Relaxed structures from a DFT study of these cases:
- an O vacancy with added NH near the interface of amorphous HfO2 on amorphous InGa3Zn2O8
- an O vacancy near the interface of amorphous HfO2 on amorphous InGa3Zn2O8

They can include metastable forms and reference structures, such as a clean host or a free molecule. Learned potentials proposed many of the starting structures, and made any amorphous part.

A periodic cell (Ga30HHf40In10NO159Zn20, charge +3, net moment 1 μB), relaxed in r2SCAN:
261
Lattice="11 0 0 0 11 0 0 0 25.96" pbc="T T T"
O 6.317 8.403 0.047
Ga 0.851 4.841 0.199
O 0.602 1.319 0.374
Ga 1.806 9.34 0.545
O 4.524 5.735 0.73
O 4.293 10.979 0.658
O 0.456 8.1 0.881
O 3.443 8.441 0.905
Zn 4.739 1.895 0.956
O 10.255 5.838 0.973
In 9.738 2.4 1.093
O 7.628 9.974 1.303
Zn 7.224 0.859 1.712
O 1.829 5.501 1.677
O 7.182 5.832 1.69
Zn 7.062 7.896 1.784
In 9.828 9.767 1.806
O 1.08 10.367 1.936
Ga 1.409 1.283 2.119
O 6.206 2.588 2.141
Zn 5.707 4.549 2.069
Ga 4.5 9.752 2.082
O 3.157 2.021 2.169
Ga 0.525 6.756 2.288
O 8.946 7.812 2.314
O 9.296 0.782 2.445
O 0.582 3.015 2.389
O 8.872 3.673 2.54
Ga 8.896 5.553 2.515
In 3.482 6.743 2.458
Zn 2.627 3.83 2.701
O 5.244 8.055 2.853
O 5.797 0.042 2.976
O 1.732 7.837 3.164
O 4.252 4.87 3.373
O 3.375 10.147 3.49
Zn 7.554 2.823 3.641
O 10.574 5.785 3.563
Zn 4.07 1.003 3.679
Ga 1.525 9.647 3.723
Ga 0.173 4.052 3.901
O 10.326 9.586 3.961
O 1.166 0.724 4.054
O 8.146 6.019 4.253
In 10.082 0.745 4.492
In 9.053 7.911 4.483
Ga 6.744 10.603 4.475
O 1.905 4.273 4.564
Ga 5.455 7.83 4.717
O 7.099 8.841 4.701
O 8.019 0.931 4.925
O 3.492 6.873 4.867
O 10.23 2.921 5.008
O 6.614 3.502 5.12
Ga 3.49 5.02 5.167
O 3.686 1.923 5.261
Ga 7.216 5.15 5.536
O 1.649 9.33 5.599
O 5.883 6.377 5.727
O 5.877 0.188 5.992
In 1.919 1.139 5.998
Ga 2.775 8.011 6.103
Zn 5.067 2.837 6.161
O 9.743 7.854 6.443
O 4.591 8.637 6.37
O 10.796 0.264 6.548
Zn 0.02 9.268 6.668
Ga 7.466 1.06 6.756
Ga 10.464 3.321 6.781
O 4.084 4.465 6.849
Ga 4.757 10.323 7.129
O 10.518 5.078 7.249
O 1.085 2.582 7.27
O 7.934 5.157 7.258
Zn 5.646 7.153 7.435
O 3.059 10.984 7.427
O 9.09 2.247 7.546
O 6.308 2.264 7.579
Ga 9.123 6.571 7.606
O 2.054 7.396 7.685
O 8.295 10.693 7.785
Zn 0.951 5.832 8.129
Ga 9.915 0.556 8.202
O 7.396 7.581 8.247
In 7.733 3.561 8.628
O 0.413 9.776 8.661
O 5.771 10.359 8.665
Ga 4.224 4.582 8.766
O 4.551 6.569 8.939
Ga 7.465 9.349 8.864
Ga 2.217 10.258 8.906
Zn 1.817 2.462 8.961
Zn 5.479 1.457 9.166
O 3.803 2.768 9.182
O 10.231 6.862 9.178
Ga 2.843 7.322 9.424
O 2.341 5.363 9.488
O 6.042 4.539 9.573
O 3.489 9.101 9.572
O 2.019 0.683 10.014
O 9.873 0.943 10.032
Ga 10.752 8.642 10.014
O 7.161 2.006 10.058
O 8.971 9.255 10.123
In 6.354 6.55 10.211
O 8.892 4.122 10.407
O 6.449 8.753 10.513
O 0.984 2.979 10.632
Ga 9.601 5.83 10.632
O 1.375 7.785 10.616
Ga 4.896 9.819 10.647
O 4.929 0.655 10.83
Ga 8.279 0.885 11.013
Zn 0.478 0.463 11.118
Ga 1.717 4.581 11.144
In 3.367 1.923 11.233
O 8.187 6.787 11.207
Zn 7.038 3.456 11.418
O 3.481 4.024 11.602
O 0.06 5.321 11.639
Ga 8.007 8.745 11.686
O 0.121 9.602 11.852
In 10.158 3.118 11.997
O 5.2 6.617 11.961
O 7.759 10.619 12.23
O 4.53 9.363 12.402
O 8.207 2.117 12.471
Ga 1.197 8.081 12.502
Ga 4.035 5.41 12.594
O 10.916 1.304 12.792
O 2.819 0.92 12.945
N 6.448 4.473 12.909
H 7.048 5.304 12.942
O 2.348 6.385 12.871
Zn 5.734 8.074 13.211
O 1.306 3.694 13.257
O 10.682 7.361 13.363
O 7.649 8.159 13.386
Zn 10.348 10.423 13.441
Zn 3.48 10.214 13.69
O 9.707 4.224 13.762
Hf 0.314 5.479 13.83
Hf 7.399 0.83 14.086
Hf 1.518 1.915 14.09
O 2.094 8.669 14.112
O 4.255 5.31 14.435
O 5.695 2.115 14.621
Zn 8.987 7.424 14.585
O 8.921 10.695 14.735
Hf 3.18 7.055 14.855
O 4.944 8.029 14.979
O 0.559 10.894 15.011
Hf 5.689 4.081 15.06
O 8.439 2.159 15.309
O 6.093 10.677 15.256
O 1.663 5.698 15.37
O 2.984 2.468 15.476
O 7.322 5.087 15.557
O 10.074 5.954 15.559
O 3.284 10.614 15.577
O 0.33 2.294 15.713
Hf 9.124 4.096 15.79
Hf 9.933 0.892 16.089
Hf 4.572 1.06 16.087
O 7.949 7.912 16.175
Hf 1.474 9.552 16.228
Hf 6.187 8.932 16.459
O 2.65 7.768 16.669
O 10.957 8.113 16.68
O 5.381 4.005 17.021
Hf 1.803 3.041 17.133
O 10.93 4.165 17.062
Hf 0.648 6.214 17.066
O 5.462 7.24 17.535
O 10.28 10.413 17.456
O 5.913 1.256 17.592
O 8.423 4.315 17.691
Hf 6.853 5.694 17.794
Hf 9.149 8.545 17.75
O 9.481 1.848 17.864
O 3.474 1.939 17.883
O 7.558 9.821 17.856
O 2.185 10.126 17.94
O 2.161 4.873 18.006
O 4.994 9.746 17.988
O 1.017 1.821 18.53
Hf 3.671 8.167 18.471
O 8.238 6.906 18.679
Hf 5.26 2.891 18.793
Hf 10.028 3.676 18.897
O 10.742 5.809 18.91
O 1.655 7.57 19.043
Hf 10.072 0.447 19.233
Hf 6.407 10.998 19.219
Hf 2.662 0.569 19.329
O 6.05 4.839 19.4
O 10.133 8.502 19.553
O 3.834 6.497 19.668
O 6.906 2.138 19.781
Hf 1.759 5.654 19.919
O 4.618 0.981 19.99
O 3.258 9.466 20.131
O 8.368 10.841 20.124
O 8.823 4.564 20.243
O 0.766 10.845 20.191
O 0.7 3.936 20.323
O 9.837 2.115 20.442
O 4.18 3.482 20.427
Hf 9.462 6.53 20.451
Hf 0.961 8.825 20.555
O 6.147 9.795 20.938
O 2.344 1.665 21.134
Hf 4.748 5.352 21.175
Hf 7.624 3.268 21.284
O 0.398 6.821 21.29
O 8.056 7.715 21.319
Hf 0.528 2.319 21.536
O 2.672 5.642 21.735
Hf 8.108 9.659 21.797
Hf 4.382 9.08 21.872
Hf 4.193 2.04 21.995
O 6.637 4.913 21.974
O 5.302 7.206 22.011
O 10.279 9.492 21.956
O 2.278 8.469 22.186
O 6.214 2.172 22.5
O 9.133 5.721 22.463
O 4.208 10.993 22.523
O 8.699 2.816 22.94
O 4.225 4.004 22.897
Hf 7.237 6.687 22.932
O 0.462 3.5 23.135
Hf 1.613 6.792 23.088
O 0.42 0.95 23.231
O 7.19 8.723 23.491
O 8.663 10.791 23.492
Hf 10.667 10.168 23.764
Hf 9.645 4.391 23.878
O 3.155 1.739 24.03
O 0.316 8.213 24.002
O 4.304 8.943 24.028
Hf 7.081 2.2 24.385
O 3.098 6.384 24.422
O 0.301 5.802 24.536
O 5.792 5.98 24.46
Hf 3.901 10.88 24.555
O 6.051 0.328 24.662
Hf 1.252 2.192 24.665
O 8.466 6.563 24.73
Hf 4.121 4.487 24.792
O 1.906 10.287 24.949
O 8.026 3.901 25.075
Hf 7.486 9.983 25.098
Hf 4.628 7.458 25.342
O 5.414 3.013 25.396
Hf 10.164 7.353 25.412
O 10.655 3.496 25.537
O 2.317 3.83 25.48
O 9.569 9.427 25.523
Zn 7.185 5.458 25.788
O 8.155 1.237 25.92

A periodic cell (Ga30HHf40In10NO159Zn20, charge +4), relaxed in r2SCAN:
261
Lattice="11 0 0 0 11 0 0 0 25.96" pbc="T T T"
O 6.334 8.36 0.017
Ga 0.873 4.825 0.216
O 0.599 1.308 0.376
Ga 1.819 9.334 0.554
O 4.532 5.718 0.728
O 4.301 10.979 0.655
O 0.503 8.065 0.86
O 3.464 8.443 0.895
Zn 4.751 1.886 0.984
O 10.28 5.826 0.973
In 9.711 2.425 1.088
O 7.655 9.94 1.347
Zn 7.248 0.827 1.734
O 1.853 5.502 1.686
O 7.192 5.86 1.703
Zn 7.094 7.947 1.775
In 9.82 9.791 1.817
O 1.071 10.366 1.935
Ga 1.399 1.295 2.119
O 6.231 2.6 2.148
Zn 5.723 4.563 2.087
Ga 4.511 9.766 2.084
O 3.157 2.027 2.175
Ga 0.542 6.762 2.288
O 8.981 7.787 2.328
O 0.583 3.041 2.379
O 9.309 0.827 2.452
Ga 8.91 5.594 2.537
In 3.496 6.761 2.457
O 8.87 3.706 2.551
Zn 2.641 3.839 2.702
O 5.254 8.079 2.842
O 5.792 0.068 2.986
O 1.745 7.862 3.151
O 4.26 4.888 3.375
O 3.376 10.167 3.484
O 10.597 5.802 3.571
Zn 4.056 1.016 3.701
Zn 7.567 2.834 3.669
Ga 1.524 9.673 3.724
Ga 0.18 4.069 3.902
O 1.172 0.762 4.048
O 10.31 9.621 3.961
O 8.175 6.037 4.287
In 10.083 0.783 4.488
In 9.045 7.949 4.499
Ga 6.746 10.657 4.497
O 1.918 4.266 4.564
Ga 5.452 7.886 4.705
O 7.098 8.893 4.704
O 8.018 0.997 4.925
O 3.485 6.907 4.857
O 10.227 2.964 5.02
O 6.622 3.531 5.149
Ga 3.486 5.061 5.162
O 3.685 1.976 5.264
Ga 7.212 5.188 5.56
O 1.631 9.351 5.581
O 5.884 6.43 5.706
O 5.876 0.274 5.997
In 1.888 1.253 6.003
Ga 2.762 8.043 6.096
Zn 5.056 2.894 6.185
O 4.575 8.711 6.334
O 10.799 0.332 6.526
O 9.731 7.909 6.456
Zn 0.017 9.319 6.654
Ga 7.478 1.153 6.767
Ga 10.409 3.398 6.793
O 4.077 4.527 6.838
Ga 4.728 10.4 7.107
O 1.026 2.654 7.303
O 10.503 5.144 7.291
O 7.917 5.202 7.289
O 3.026 0.055 7.387
Zn 5.642 7.24 7.397
O 6.292 2.327 7.62
O 9.054 2.318 7.574
Ga 9.108 6.622 7.613
O 2.01 7.455 7.669
O 8.298 10.778 7.788
Ga 9.944 0.609 8.198
Zn 0.92 5.896 8.214
O 7.388 7.66 8.222
O 0.357 9.867 8.639
O 5.752 10.432 8.64
In 7.679 3.634 8.702
Ga 4.199 4.696 8.758
Ga 7.442 9.43 8.832
O 4.53 6.691 8.881
Ga 2.169 10.376 8.876
Zn 1.74 2.683 8.999
O 3.773 2.873 9.129
Zn 5.475 1.564 9.192
O 10.172 6.914 9.209
Ga 2.826 7.423 9.394
O 2.357 5.485 9.541
O 3.435 9.209 9.537
O 5.985 4.647 9.558
O 1.94 0.807 9.965
O 9.925 1.038 10.03
Ga 10.695 8.709 9.982
In 6.333 6.652 10.146
O 8.922 9.374 10.118
O 7.144 2.08 10.159
O 8.808 4.165 10.506
O 6.406 8.825 10.471
O 1.326 7.869 10.558
Ga 4.869 9.908 10.578
Ga 9.539 5.882 10.679
O 4.83 0.736 10.761
O 1.177 3.186 10.766
Ga 8.324 0.892 10.975
Zn 0.496 0.467 11.148
In 3.3 2.08 11.148
O 8.143 6.885 11.198
Ga 1.854 4.909 11.353
O 3.537 4.11 11.648
Zn 7.311 3.467 11.665
O 10.974 5.34 11.658
Ga 7.938 8.816 11.665
O 0.057 9.636 11.812
O 5.189 6.663 11.914
In 10.362 3.114 12.055
O 7.625 10.683 12.182
O 4.498 9.428 12.337
Ga 1.139 8.104 12.447
O 8.488 2.024 12.482
Ga 4.809 5.02 12.529
O 2.074 6.377 12.768
O 2.99 1.098 12.928
O 0.153 1.282 12.902
N 6.184 3.862 13.111
Zn 5.669 8.122 13.136
O 1.236 3.763 13.368
O 10.597 7.483 13.387
O 7.579 8.248 13.38
Zn 10.346 10.44 13.429
Zn 3.416 10.305 13.564
O 9.62 4.25 13.741
Hf 0.194 5.563 13.823
Hf 7.42 0.844 14.039
O 2.141 8.691 13.992
Hf 1.743 2.042 14.133
O 4.248 5.3 14.317
Hf 3.128 6.949 14.641
Zn 9.064 7.713 14.559
O 8.841 10.668 14.695
O 5.677 1.829 14.824
H 7.062 5.74 14.83
O 4.917 7.915 14.912
O 0.281 10.522 15.115
Hf 5.125 3.719 15.203
O 6.162 10.463 15.228
O 8.542 2.134 15.284
O 1.602 5.734 15.299
O 3.023 10.872 15.387
O 3.176 2.909 15.47
O 7.064 5.04 15.498
O 10.011 5.959 15.567
Hf 9.068 4.098 15.742
O 0.661 1.919 15.837
Hf 9.942 0.798 16.086
Hf 1.546 9.443 16.141
O 8.011 7.853 16.156
Hf 4.735 0.53 16.285
Hf 6.184 8.727 16.362
O 2.664 7.673 16.557
O 10.941 8.103 16.759
O 10.9 4.038 16.919
Hf 0.609 6.189 17.016
O 5.401 3.953 17.138
Hf 1.859 2.964 17.196
O 4.719 9.762 17.444
O 8.352 4.306 17.608
O 5.438 7.19 17.581
O 9.932 10.394 17.555
O 6.032 1.159 17.705
Hf 9.077 8.491 17.825
O 3.5 1.789 17.851
O 9.551 1.865 17.854
Hf 6.771 5.611 17.905
O 2.1 10.103 17.889
O 2.11 4.826 17.978
O 7.324 9.582 18.012
Hf 3.622 8.089 18.396
O 1.039 1.788 18.649
O 8.168 6.832 18.73
Hf 10.028 3.659 18.85
O 10.709 5.746 18.841
Hf 5.27 2.777 18.856
O 1.652 7.532 19.01
Hf 10.149 0.488 19.247
Hf 2.68 0.478 19.342
Hf 6.553 0.002 19.358
O 6.039 4.745 19.494
O 3.811 6.417 19.641
O 10.102 8.382 19.591
O 6.955 2.094 19.861
Hf 1.764 5.625 19.898
O 4.661 0.92 20.001
O 3.424 9.42 20.014
O 8.78 4.512 20.163
O 0.8 10.74 20.181
O 8.46 10.81 20.163
O 0.685 3.93 20.3
O 4.153 3.412 20.439
Hf 9.447 6.45 20.444
O 9.837 2.123 20.477
Hf 0.899 8.743 20.55
O 6.214 9.773 21
O 2.35 1.599 21.14
Hf 4.731 5.299 21.193
Hf 7.666 3.257 21.341
O 0.396 6.743 21.278
O 8.092 7.66 21.355
Hf 0.555 2.335 21.537
O 2.667 5.577 21.729
Hf 4.405 9.033 21.849
Hf 8.173 9.602 21.849
Hf 4.191 1.994 22.021
O 6.623 4.869 22.014
O 5.316 7.165 21.996
O 10.32 9.439 21.98
O 2.308 8.408 22.097
O 9.115 5.596 22.413
O 6.212 2.147 22.523
O 4.205 10.944 22.511
O 4.223 3.973 22.909
Hf 7.247 6.633 22.938
O 8.692 2.787 23.012
O 0.473 3.49 23.145
Hf 1.637 6.749 23.082
O 0.432 0.937 23.227
O 7.257 8.669 23.527
O 8.708 10.746 23.519
Hf 10.716 10.149 23.787
Hf 9.636 4.384 23.933
O 3.168 1.703 24.024
O 0.365 8.187 24.001
O 4.302 8.905 24.008
Hf 7.078 2.17 24.416
O 3.121 6.35 24.403
O 0.329 5.776 24.534
O 5.816 5.951 24.471
Hf 3.919 10.844 24.548
O 6.063 0.281 24.655
Hf 1.262 2.173 24.665
O 8.539 6.441 24.694
Hf 4.131 4.469 24.813
O 1.905 10.276 24.949
Hf 7.51 9.957 25.136
O 8.044 3.85 25.164
Hf 4.647 7.443 25.345
O 5.412 2.984 25.408
Hf 10.202 7.332 25.41
O 10.682 3.481 25.547
O 2.334 3.804 25.495
O 9.601 9.391 25.539
Zn 7.198 5.441 25.809
O 8.154 1.19 25.925

A periodic cell (Ga30HHf40In10NO159Zn20, charge +4), relaxed in r2SCAN:
261
Lattice="11 0 0 0 11 0 0 0 25.96" pbc="T T T"
O 6.323 8.373 0.017
Ga 0.855 4.851 0.203
O 0.598 1.325 0.369
Ga 1.809 9.341 0.541
O 4.53 5.728 0.723
O 4.284 10.979 0.658
O 0.497 8.066 0.854
O 3.449 8.442 0.905
Zn 4.742 1.891 0.963
O 10.261 5.835 0.974
In 9.723 2.413 1.084
O 7.641 9.952 1.347
Zn 7.235 0.833 1.721
O 1.834 5.499 1.69
O 7.184 5.849 1.686
Zn 7.077 7.94 1.776
In 9.804 9.79 1.817
O 1.057 10.361 1.928
Ga 1.397 1.281 2.115
O 6.221 2.583 2.138
Zn 5.716 4.554 2.075
Ga 4.489 9.75 2.084
O 3.151 2.017 2.171
Ga 0.523 6.759 2.289
O 8.974 7.79 2.315
O 0.584 3.022 2.39
O 9.31 0.818 2.456
O 8.87 3.689 2.54
Ga 8.899 5.572 2.513
In 3.482 6.742 2.457
Zn 2.621 3.827 2.698
O 5.238 8.052 2.859
O 5.777 0.043 2.979
O 1.726 7.842 3.171
O 4.253 4.856 3.372
O 3.359 10.149 3.489
Zn 7.564 2.815 3.645
O 10.579 5.787 3.573
Zn 4.063 1.003 3.681
Ga 1.51 9.652 3.721
Ga 0.17 4.053 3.905
O 10.315 9.592 3.971
O 1.163 0.718 4.054
O 8.144 6.018 4.261
In 10.076 0.752 4.494
In 9.052 7.909 4.481
Ga 6.732 10.588 4.467
O 1.908 4.256 4.575
Ga 5.459 7.815 4.718
O 7.096 8.829 4.698
O 8.004 0.92 4.92
O 3.483 6.855 4.861
O 10.219 2.918 5.002
O 6.606 3.502 5.113
Ga 3.494 5.005 5.172
O 3.688 1.916 5.271
Ga 7.211 5.146 5.537
O 1.641 9.332 5.605
O 5.874 6.367 5.742
O 5.866 0.151 5.995
In 1.922 1.113 5.999
Ga 2.76 8 6.085
Zn 5.07 2.835 6.167
O 9.727 7.851 6.448
O 4.576 8.608 6.379
O 10.791 0.265 6.556
Ga 7.45 1.028 6.745
Zn -0.001 9.273 6.656
Ga 10.469 3.292 6.776
O 4.09 4.47 6.873
Ga 4.758 10.288 7.143
O 10.519 5.059 7.224
O 1.104 2.583 7.253
O 7.929 5.141 7.265
O 3.068 10.972 7.444
O 9.094 2.23 7.545
Zn 5.583 7.125 7.452
O 6.303 2.232 7.571
Ga 9.15 6.529 7.581
O 2.069 7.358 7.675
O 8.287 10.666 7.772
Zn 0.979 5.786 8.073
Ga 9.892 0.542 8.207
O 7.358 7.543 8.268
In 7.728 3.524 8.608
O 0.403 9.77 8.66
O 5.778 10.283 8.68
Ga 4.206 4.548 8.796
Ga 7.457 9.321 8.852
Ga 2.209 10.241 8.909
Zn 1.819 2.413 8.95
O 4.549 6.546 9.036
Zn 5.471 1.391 9.167
O 3.795 2.731 9.198
O 10.24 6.855 9.151
Ga 2.807 7.3 9.429
O 2.327 5.324 9.475
O 6.051 4.513 9.6
O 3.469 9.071 9.575
O 2.008 0.662 10.026
O 9.812 0.924 10.04
Ga 10.736 8.631 9.997
O 7.123 2.022 10.057
O 8.949 9.233 10.111
In 6.442 6.531 10.152
O 8.876 4.138 10.394
O 0.862 2.94 10.568
Ga 9.636 5.827 10.608
O 1.353 7.784 10.625
O 6.421 8.666 10.586
Ga 4.87 9.741 10.685
O 4.942 0.566 10.864
Ga 8.214 0.908 11.024
Zn 0.435 0.492 11.102
Ga 1.671 4.484 11.087
In 3.397 1.841 11.231
O 8.229 6.775 11.213
Zn 6.981 3.529 11.376
O 3.456 3.962 11.566
O 0.087 5.327 11.622
Ga 8.032 8.722 11.692
O 0.102 9.622 11.857
In 10.085 3.126 11.972
O 5.587 5.949 12.175
O 7.758 10.621 12.24
O 4.437 9.144 12.401
O 8.083 2.183 12.471
Ga 1.181 8.122 12.503
N 6.42 4.867 12.733
Ga 3.883 5.287 12.683
O 10.848 1.326 12.78
O 2.762 0.885 12.94
H 7.29 5.37 12.94
O 2.437 6.447 12.866
O 1.339 3.713 13.211
O 10.699 7.351 13.347
O 7.712 8.158 13.404
Zn 5.849 8.32 13.375
Zn 10.319 10.441 13.438
O 9.699 4.25 13.731
Zn 3.448 10.183 13.658
Hf 0.319 5.482 13.81
Hf 7.384 0.843 14.089
Hf 1.462 1.921 14.069
O 2.065 8.675 14.136
O 4.261 5.276 14.478
O 5.675 2.15 14.587
Zn 8.978 7.368 14.633
O 8.917 10.709 14.743
Hf 3.199 7.075 14.87
O 4.964 8.02 15.035
O 0.575 10.969 15.025
Hf 5.775 4.109 15.051
O 6.082 10.676 15.225
O 8.399 2.164 15.313
O 1.678 5.709 15.349
O 2.906 2.422 15.468
O 7.415 5.083 15.481
O 0.193 2.416 15.623
O 10.113 5.942 15.553
O 3.312 10.594 15.562
Hf 9.222 4.051 15.798
Hf 9.918 0.911 16.087
Hf 4.549 1.082 16.065
O 7.932 7.887 16.221
Hf 1.475 9.582 16.227
Hf 6.194 8.957 16.519
O 2.635 7.774 16.676
O 10.954 8.137 16.664
O 5.422 4.035 16.973
Hf 1.798 3.077 17.124
O 10.97 4.196 17.098
Hf 0.685 6.252 17.066
O 10.296 10.439 17.455
O 5.896 1.264 17.57
O 5.465 7.263 17.557
O 8.45 4.359 17.659
Hf 6.886 5.742 17.789
Hf 9.169 8.573 17.755
O 9.478 1.884 17.857
O 3.483 1.99 17.872
O 7.58 9.862 17.854
O 2.206 10.157 17.925
O 2.191 4.9 18.006
O 5.01 9.755 18.033
O 1.015 1.833 18.481
Hf 3.664 8.178 18.491
O 8.241 6.944 18.704
Hf 5.272 2.919 18.771
Hf 10.039 3.704 18.907
O 10.744 5.846 18.9
O 1.647 7.597 19.034
Hf 6.407 0.026 19.236
Hf 10.069 0.473 19.233
Hf 2.663 0.599 19.319
O 6.052 4.87 19.361
O 10.138 8.536 19.554
O 3.827 6.529 19.688
O 6.908 2.159 19.766
Hf 1.763 5.685 19.923
O 4.619 1 19.982
O 3.24 9.492 20.135
O 8.371 10.868 20.135
O 8.797 4.594 20.218
O 0.768 10.876 20.176
O 0.693 3.959 20.309
O 9.838 2.144 20.442
O 4.21 3.497 20.418
Hf 9.474 6.561 20.445
Hf 0.97 8.854 20.565
O 6.154 9.817 20.953
O 2.342 1.707 21.116
Hf 4.741 5.369 21.172
Hf 7.624 3.276 21.292
O 0.406 6.846 21.284
O 8.076 7.74 21.331
Hf 0.525 2.346 21.549
O 2.662 5.631 21.741
Hf 8.116 9.685 21.816
Hf 4.376 9.095 21.877
Hf 4.193 2.055 21.992
O 6.637 4.925 21.952
O 5.313 7.221 22.016
O 10.291 9.525 21.958
O 2.285 8.473 22.188
O 9.136 5.704 22.42
O 4.198 0.008 22.517
O 6.219 2.176 22.492
O 4.233 4.01 22.892
Hf 7.233 6.695 22.922
O 8.693 2.842 22.951
O 0.456 3.522 23.142
Hf 1.616 6.792 23.091
O 0.424 0.965 23.225
O 7.233 8.718 23.514
O 8.667 10.803 23.515
Hf 10.675 10.182 23.776
Hf 9.625 4.417 23.912
O 3.153 1.751 24.026
O 0.304 8.217 23.991
O 4.304 8.954 24.024
Hf 7.082 2.191 24.393
O 5.8 5.977 24.45
O 3.104 6.38 24.412
O 0.309 5.81 24.539
Hf 3.9 10.891 24.553
O 6.048 0.321 24.664
Hf 1.25 2.207 24.664
O 8.508 6.476 24.69
Hf 4.121 4.486 24.794
O 1.9 10.291 24.944
O 8.024 3.879 25.115
Hf 7.485 9.982 25.139
Hf 4.632 7.464 25.338
O 5.41 3.005 25.394
Hf 10.171 7.361 25.413
O 10.657 3.505 25.538
O 2.318 3.837 25.487
O 9.572 9.418 25.536
Zn 7.168 5.455 25.788
O 8.153 1.221 25.918
